Relaxed structures: P4/nmm CuMnAs(001) on I-42d CuInTe2(001)

5 cells of CuMnAs(001) on 2 of CuInTe2(001), with [2-10] along [110]; the film is strained by +4.0% and +4.0% in the plane and −4.4% along its normal. The learned potential PET-MAD placed the film on the substrate, for up to three pairs of terminations. DFT then relaxed up to 6 Å on each side of the interface, with the rest of the substrate held and the rest of the film rigid, and the same atoms of each slab alone.

The interface (20 As, 36 Cu, 16 In, 20 Mn and 32 Te atoms), relaxed in r2SCAN+rVV10:
124
Lattice="6.2088 6.2088 0 -6.2088 6.2088 0 0 0 50.4" pbc="T T F"
Te 1.667 4.446 7.102
Te 1.667 10.655 7.102
Cu 0.487 3.672 9.131
Cu 0.487 9.881 9.131
In -3.581 5.711 9.221
In 2.628 5.711 9.221
Te 1.563 1.746 10.538
Te 1.563 7.954 10.538
Te -1.471 4.439 10.589
Te -1.471 10.648 10.589
Cu -3.09 3.091 12.109
Cu -3.09 9.3 12.109
In 0.004 0.044 12.158
In 0.004 6.253 12.158
Te -4.444 4.657 13.685
Te 1.765 4.657 13.685
Te -1.765 7.761 13.685
Te 4.444 7.761 13.685
In 0 3.104 15.236
Cu -3.104 6.209 15.236
Cu 3.104 6.209 15.236
In 0 9.313 15.236
Te -1.552 4.869 16.787
Te 4.657 4.869 16.787
Te -4.657 7.548 16.787
Te 1.552 7.548 16.787
Cu 0 0 18.337
In -3.104 3.104 18.337
In 3.104 3.104 18.337
Cu 0 6.209 18.337
Te -1.34 1.552 19.888
Te 1.34 4.657 19.888
Te -1.34 7.761 19.888
Te 1.34 10.865 19.888
Cu 0 3.104 21.439
In -3.104 6.209 21.439
In 3.104 6.209 21.439
Cu 0 9.313 21.439
Te 1.552 1.765 22.99
Te -1.552 4.444 22.99
Te 1.552 7.973 22.99
Te -1.552 10.653 22.99
In 0 0 24.541
Cu -3.104 3.104 24.541
Cu 3.104 3.104 24.541
In 0 6.209 24.541
Te -4.444 4.657 26.091
Te 1.765 4.657 26.091
Te -1.765 7.761 26.091
Te 4.444 7.761 26.091
In 0.002 3.037 27.641
Cu -3.046 6.218 27.634
Cu 3.14 6.23 27.661
In -0.015 9.259 27.652
Te 4.656 4.817 29.202
Te -1.461 4.898 29.186
Te -4.609 7.517 29.2
Te 1.628 7.622 29.225
In 2.312 3.741 30.614
In -3.828 3.878 30.676
Cu 0.395 5.775 30.856
Te -1.336 1.784 31.13
Cu 0.166 11.822 31.07
Te -1.34 7.962 31.533
Cu 1.787 4.894 32.845
Cu 0.528 1.123 32.933
Cu -0.548 3.58 32.852
Cu -4.437 4.932 32.912
Cu -1.967 5.861 32.95
Cu 4.402 6.14 32.89
Cu 0.828 7.237 32.927
Cu 3.145 8.589 32.949
Cu -0.511 10.077 32.889
Cu -3.393 8.695 32.996
As 3.698 4.338 34.352
As -0.044 5.404 34.402
As -3.804 6.736 34.398
As 1.274 9.178 34.39
As -1.27 1.772 34.634
Mn -1.261 8 34.689
Mn 2.53 6.707 34.848
Mn 1.123 3.004 34.886
Mn -2.52 4.188 34.859
Mn -0.024 11.742 34.877
Mn 3.7 4.27 36.859
Mn -0.041 5.467 36.901
Mn -3.771 6.73 36.888
Mn 1.225 9.192 36.886
Mn -1.273 1.763 37.054
As -2.522 4.269 37.346
As 2.428 6.719 37.344
As -1.275 7.974 37.26
As 1.238 3.004 37.355
As -0.03 11.667 37.355
Cu 0.589 1.137 38.911
Cu -0.653 3.62 38.911
Cu -4.379 4.862 38.911
Cu 1.83 4.862 38.911
Cu -1.895 6.104 38.911
Cu 4.314 6.104 38.911
Cu 0.589 7.346 38.911
Cu -3.137 8.588 38.911
Cu 3.072 8.588 38.911
Cu -0.653 9.829 38.911
As -1.274 1.758 40.494
As 3.693 4.241 40.494
As -0.032 5.483 40.494
As -3.758 6.725 40.494
As 1.209 9.209 40.494
Mn 1.209 3 40.948
Mn -2.516 4.241 40.948
Mn 2.451 6.725 40.948
Mn -1.274 7.967 40.948
Mn -0.032 11.692 40.948
Mn -1.274 1.758 42.869
Mn 3.693 4.241 42.869
Mn -0.032 5.483 42.869
Mn -3.758 6.725 42.869
Mn 1.209 9.209 42.869
As 1.209 3 43.323
As -2.516 4.241 43.323
As 2.451 6.725 43.323
As -1.274 7.967 43.323
As -0.032 11.692 43.323

The strained slab of P4/nmm CuMnAs(001) alone (20 As, 20 Cu and 20 Mn atoms), relaxed in r2SCAN+rVV10:
60
Lattice="6.2088 6.2088 0 -6.2088 6.2088 0 0 0 24" pbc="T T F"
Cu 0.592 1.157 6.935
Cu -0.651 3.64 6.935
Cu -4.376 4.882 6.935
Cu 1.833 4.882 6.935
Cu -1.892 6.124 6.935
Cu 4.317 6.124 6.935
Cu 0.591 7.365 6.935
Cu -3.134 8.607 6.935
Cu 3.075 8.607 6.935
Cu -0.65 9.849 6.935
As -1.271 1.777 8.29
As 3.696 4.261 8.29
As -0.029 5.502 8.29
As -3.755 6.744 8.29
As 1.212 9.228 8.29
Mn 1.212 3.019 8.719
Mn -2.513 4.261 8.719
Mn 2.454 6.744 8.719
Mn -1.271 7.986 8.719
Mn -0.03 11.711 8.719
Mn -1.273 1.775 10.79
Mn 3.694 4.258 10.79
Mn -0.031 5.5 10.79
Mn -3.756 6.742 10.79
Mn 1.211 9.226 10.79
As 1.211 3.016 11.213
As -2.515 4.258 11.213
As 2.452 6.742 11.213
As -1.273 7.983 11.213
As -0.031 11.709 11.213
Cu 0.59 1.153 12.791
Cu -0.652 3.637 12.791
Cu -4.378 4.879 12.791
Cu 1.831 4.879 12.791
Cu -1.894 6.12 12.791
Cu 4.315 6.12 12.791
Cu 0.59 7.362 12.791
Cu -3.136 8.604 12.791
Cu 3.073 8.604 12.791
Cu -0.652 9.846 12.791
As -1.273 1.774 14.374
As 3.694 4.258 14.374
As -0.031 5.5 14.374
As -3.757 6.741 14.374
As 1.21 9.225 14.374
Mn 1.21 3.016 14.828
Mn -2.515 4.258 14.828
Mn 2.452 6.741 14.828
Mn -1.273 7.983 14.828
Mn -0.031 11.708 14.828
Mn -1.273 1.774 16.75
Mn 3.694 4.258 16.75
Mn -0.031 5.5 16.75
Mn -3.757 6.741 16.75
Mn 1.21 9.225 16.75
As 1.21 3.016 17.204
As -2.515 4.258 17.204
As 2.452 6.741 17.204
As -1.273 7.983 17.204
As -0.031 11.708 17.204

The interface (20 As, 36 Cu, 16 In, 20 Mn and 32 Te atoms), relaxed in r2SCAN+rVV10:
124
Lattice="6.2088 6.2088 0 -6.2088 6.2088 0 0 0 50.4" pbc="T T F"
Te 1.667 4.446 6.718
Te 1.667 10.655 6.718
Cu 0.487 3.672 8.748
Cu 0.487 9.881 8.748
In -3.581 5.711 8.838
In 2.628 5.711 8.838
Te 1.563 1.746 10.154
Te -1.471 4.439 10.206
Te 1.563 7.954 10.154
Te -1.471 10.648 10.206
Cu -3.09 3.091 11.726
Cu -3.09 9.3 11.726
In 0.004 0.044 11.775
In 0.004 6.253 11.775
Te -4.444 4.657 13.301
Te 1.765 4.657 13.301
Te -1.765 7.761 13.301
Te 4.444 7.761 13.301
In 0 3.104 14.852
Cu -3.104 6.209 14.852
Cu 3.104 6.209 14.852
In 0 9.313 14.852
Te -1.552 4.869 16.403
Te 4.657 4.869 16.403
Te -4.657 7.548 16.403
Te 1.552 7.548 16.403
Cu 0 0 17.954
In -3.104 3.104 17.954
In 3.104 3.104 17.954
Cu 0 6.209 17.954
Te -1.34 1.552 19.505
Te 1.34 4.657 19.505
Te -1.34 7.761 19.505
Te 1.34 10.865 19.505
Cu 0 3.104 21.055
In -3.104 6.209 21.055
In 3.104 6.209 21.055
Cu 0 9.313 21.055
Te 1.552 1.765 22.606
Te -1.552 4.444 22.606
Te 1.552 7.973 22.606
Te -1.552 10.653 22.606
In 0 0 24.157
Cu -3.104 3.104 24.157
Cu 3.104 3.104 24.157
In 0 6.209 24.157
Te -4.444 4.657 25.708
Te 1.765 4.657 25.708
Te -1.765 7.761 25.708
Te 4.444 7.761 25.708
Cu -3.284 6.343 27.239
In -0.052 3.156 27.285
Cu 3.236 6.11 27.284
In -0.014 9.332 27.301
Te -1.878 4.82 28.784
Te 1.625 7.542 28.779
Te -4.278 8.073 28.845
Te 4.609 4.691 28.916
Cu 0.161 0.19 29.209
Cu -0.316 6.438 29.936
In 2.871 9.301 30.741
Te -0.788 1.651 31.063
In 0.645 4.225 31.078
Te -1.454 8.066 31.674
As 0.899 11.471 33.139
As -1.565 4.575 33.248
As 3.468 6.708 33.218
As 2.073 2.972 33.298
As 0.565 7.711 33.274
Mn -3.091 6.687 33.478
Mn 2.485 9.381 33.531
Mn -1.651 10.548 33.481
Mn -0.13 1.426 33.676
Mn 1.009 5.279 33.728
Mn -5.224 5.473 35.622
Mn 2.218 3.05 35.745
Mn -1.494 4.268 35.698
Mn 3.517 6.782 35.702
Mn -0.265 8.011 35.661
As -2.735 6.783 36.071
As 2.253 9.257 36.117
As -1.492 10.443 36.086
As -0.255 1.767 36.171
As 1.004 5.508 36.221
Cu -2.139 2.418 37.709
Cu 0.357 3.636 37.727
Cu -3.355 4.925 37.677
Cu 2.893 4.877 37.713
Cu -0.914 6.149 37.691
Cu 5.338 6.093 37.694
Cu -4.582 7.351 37.689
Cu 1.615 7.414 37.699
Cu -2.117 8.616 37.706
Cu 0.366 9.86 37.681
As 2.232 3.023 39.265
As -1.494 4.265 39.265
As -5.219 5.506 39.265
As 3.473 6.748 39.265
As -0.252 7.99 39.265
Mn -0.252 1.781 39.719
Mn 0.99 5.507 39.719
Mn -2.736 6.748 39.719
Mn 2.231 9.232 39.719
Mn -1.494 10.473 39.719
Mn 2.232 3.023 41.64
Mn -1.494 4.265 41.64
Mn -5.219 5.506 41.64
Mn 3.473 6.748 41.64
Mn -0.252 7.99 41.64
As -0.252 1.781 42.094
As 0.99 5.507 42.094
As -2.736 6.748 42.094
As 2.231 9.232 42.094
As -1.494 10.473 42.094
Cu -2.115 2.402 43.677
Cu 0.369 3.644 43.677
Cu -3.356 4.886 43.677
Cu 2.852 4.886 43.677
Cu -0.873 6.127 43.677
Cu 5.336 6.127 43.677
Cu -4.598 7.369 43.677
Cu 1.611 7.369 43.677
Cu -2.115 8.611 43.677
Cu 0.369 9.853 43.677

The strained slab of P4/nmm CuMnAs(001) alone (20 As, 20 Cu and 20 Mn atoms), relaxed in r2SCAN+rVV10:
60
Lattice="6.2088 6.2088 0 -6.2088 6.2088 0 0 0 24" pbc="T T F"
As 2.226 3.034 6.692
As -1.499 4.276 6.692
As -5.225 5.517 6.692
As 3.468 6.759 6.692
As -0.258 8.001 6.692
Mn -0.257 1.791 7.066
Mn 0.984 5.517 7.066
Mn -2.741 6.758 7.066
Mn 2.226 9.242 7.066
Mn -1.499 10.484 7.066
Mn 2.227 3.04 9.184
Mn -1.498 4.282 9.184
Mn -5.224 5.524 9.184
Mn 3.469 6.766 9.184
Mn -0.257 8.007 9.184
As -0.257 1.799 9.673
As 0.985 5.524 9.673
As -2.74 6.766 9.673
As 2.227 9.249 9.673
As -1.498 10.491 9.673
Cu -2.119 2.421 11.225
Cu 0.364 3.662 11.225
Cu -3.361 4.904 11.225
Cu 2.848 4.904 11.225
Cu -0.877 6.146 11.225
Cu 5.331 6.146 11.225
Cu -4.603 7.388 11.225
Cu 1.606 7.387 11.225
Cu -2.119 8.629 11.225
Cu 0.365 9.871 11.225
As 2.227 3.042 12.791
As -1.498 4.284 12.791
As -5.223 5.526 12.791
As 3.469 6.768 12.791
As -0.256 8.01 12.791
Mn -0.256 1.801 13.245
Mn 0.985 5.526 13.245
Mn -2.74 6.768 13.245
Mn 2.227 9.251 13.245
Mn -1.498 10.493 13.245
Mn 2.227 3.042 15.167
Mn -1.498 4.284 15.167
Mn -5.223 5.526 15.167
Mn 3.469 6.768 15.167
Mn -0.256 8.01 15.167
As -0.256 1.801 15.621
As 0.985 5.526 15.621
As -2.74 6.768 15.621
As 2.227 9.251 15.621
As -1.498 10.493 15.621
Cu -2.119 2.422 17.204
Cu 0.365 3.663 17.204
Cu -3.361 4.905 17.204
Cu 2.848 4.905 17.204
Cu -0.877 6.147 17.204
Cu 5.332 6.147 17.204
Cu -4.603 7.389 17.204
Cu 1.606 7.389 17.204
Cu -2.119 8.63 17.204
Cu 0.365 9.872 17.204
